Relaxed surfaces of Ga4SnS7 (Pc)

Miller indices refer to the conventional cell with roughly a = 7.3 Å, b = 6.4 Å, c = 12.4 Å, beta = 106.6°. A slab's termination, or an adsorbate's site, needn't be the most stable one. Unless it was free, the lattice is the bulk crystal's, which may come from another functional.

A (010) slab (16 Ga, 28 S and 4 Sn atoms), relaxed in r2SCAN+rVV10:
48
Lattice="7.266 0 0 -3.5557 11.8963 0 0 0 28.0841" pbc="T T F"
S 1.05 9.228 7.249
Ga 0.597 7.444 8.524
Sn -1.895 9.864 8.535
S -1.514 6.965 8.976
S 2.424 6.438 9.062
S 5.314 0.679 9.21
S 1.712 0.862 9.237
Ga 1.651 10.229 9.155
S 3.508 9.843 10.404
Ga -0.056 0.269 10.525
Ga 3.449 0.289 10.549
S -0.193 9.882 10.557
Ga -1.541 6.133 11.127
S 5.647 3.824 11.206
Ga 2.029 6.012 11.209
S 1.931 3.724 11.307
S 3.869 6.962 12.287
S 0.233 6.67 12.404
Ga 3.819 3.273 12.477
S 0.173 1.006 12.637
S 3.668 0.976 12.697
Sn 0.146 3.796 13.225
S 1.958 9.824 13.481
Ga 5.639 0.125 13.652
Ga 3.861 6.074 14.432
S 3.736 3.876 14.603
Sn -1.631 9.744 14.859
S 1.891 6.924 15.387
S -1.604 6.954 15.448
Ga 2.041 9.221 15.607
S 2.01 0.722 15.68
S 5.647 1.014 15.798
S 0.153 9.672 16.778
Ga 3.807 0.064 16.875
S 3.87 9.772 16.878
Ga 0.237 0.185 16.957
S 1.585 3.934 17.528
Ga 1.671 6.238 17.535
Ga -1.834 6.217 17.559
S 5.286 3.895 17.68
S -0.066 6.81 18.847
Ga 3.429 4.281 18.929
S 3.536 6.627 18.874
S 4.202 0.49 19.022
S 0.264 1.017 19.108
Sn -0.117 3.916 19.549
Ga 2.375 1.496 19.56
S 2.828 3.28 20.835

A (010) slab (24 Ga, 42 S and 6 Sn atoms), relaxed in r2SCAN+rVV10 with the first 30 atoms held:
72
Lattice="7.266 0 0 -3.5557 11.8963 0 0 0 34.4431" pbc="T T F"
Sn 0.017 3.583 13.268
S 1.716 9.576 13.499
Ga 1.918 11.785 13.546
Ga 3.695 5.837 14.538
S 3.494 3.628 14.585
Sn -1.761 9.531 14.816
S 1.783 0.539 15.532
S -1.722 6.703 15.5
S 1.764 6.672 15.549
Ga 1.86 8.997 15.643
S 5.44 0.858 15.657
Ga 0.039 11.871 16.736
Ga -0.001 0.003 16.816
S -0.018 9.579 16.823
S 3.725 9.603 16.795
S 1.76 3.631 17.621
S 5.503 3.655 17.648
Ga -1.779 5.951 17.628
Ga 1.817 5.923 17.707
Ga 3.638 3.048 18.8
S 3.662 6.806 18.787
S 3.542 0.724 18.894
S 0.055 0.754 18.943
S 0.005 6.487 18.911
Sn 0.017 3.583 19.627
S 1.716 9.576 19.858
Ga 1.918 11.785 19.905
S 3.494 3.628 20.944
Ga 3.695 5.837 20.897
Sn -1.761 9.531 21.175
S 0.873 8.961 7.239
Sn -2.07 9.593 8.523
Ga 0.444 7.209 8.567
S -1.66 6.726 9.041
S 5.149 0.445 9.133
S 2.296 6.271 9.131
Ga 1.483 9.995 9.126
S 1.538 0.636 9.154
S 3.331 9.623 10.393
Ga 3.275 0.082 10.467
Ga 7.045 0.051 10.454
S -0.362 9.673 10.534
S 5.512 3.621 11.236
Ga -1.686 5.926 11.208
S 1.766 3.522 11.308
Ga 1.898 5.812 11.271
S 3.729 6.745 12.376
Ga 3.666 3.058 12.455
S 0.099 6.44 12.486
S 0.017 0.766 12.567
S 3.507 0.757 12.613
S 1.729 6.705 21.83
S -1.761 6.714 21.876
S 1.877 0.492 21.957
Ga 1.889 9.006 21.989
S 5.507 0.797 22.067
S -0.012 9.47 23.135
S 3.734 9.569 23.207
Ga 0.12 11.76 23.172
Ga -3.464 11.874 23.235
S 1.416 3.725 23.909
Ga 1.497 6.03 23.976
Ga 5.267 5.999 23.989
S 5.109 3.675 24.05
S 4.074 0.323 25.312
Ga 3.261 4.047 25.317
S 3.371 6.393 25.31
S -0.24 6.584 25.289
S 0.118 0.778 25.402
Ga 2.222 1.261 25.876
Sn -0.293 3.645 25.92
S 2.651 3.013 27.204
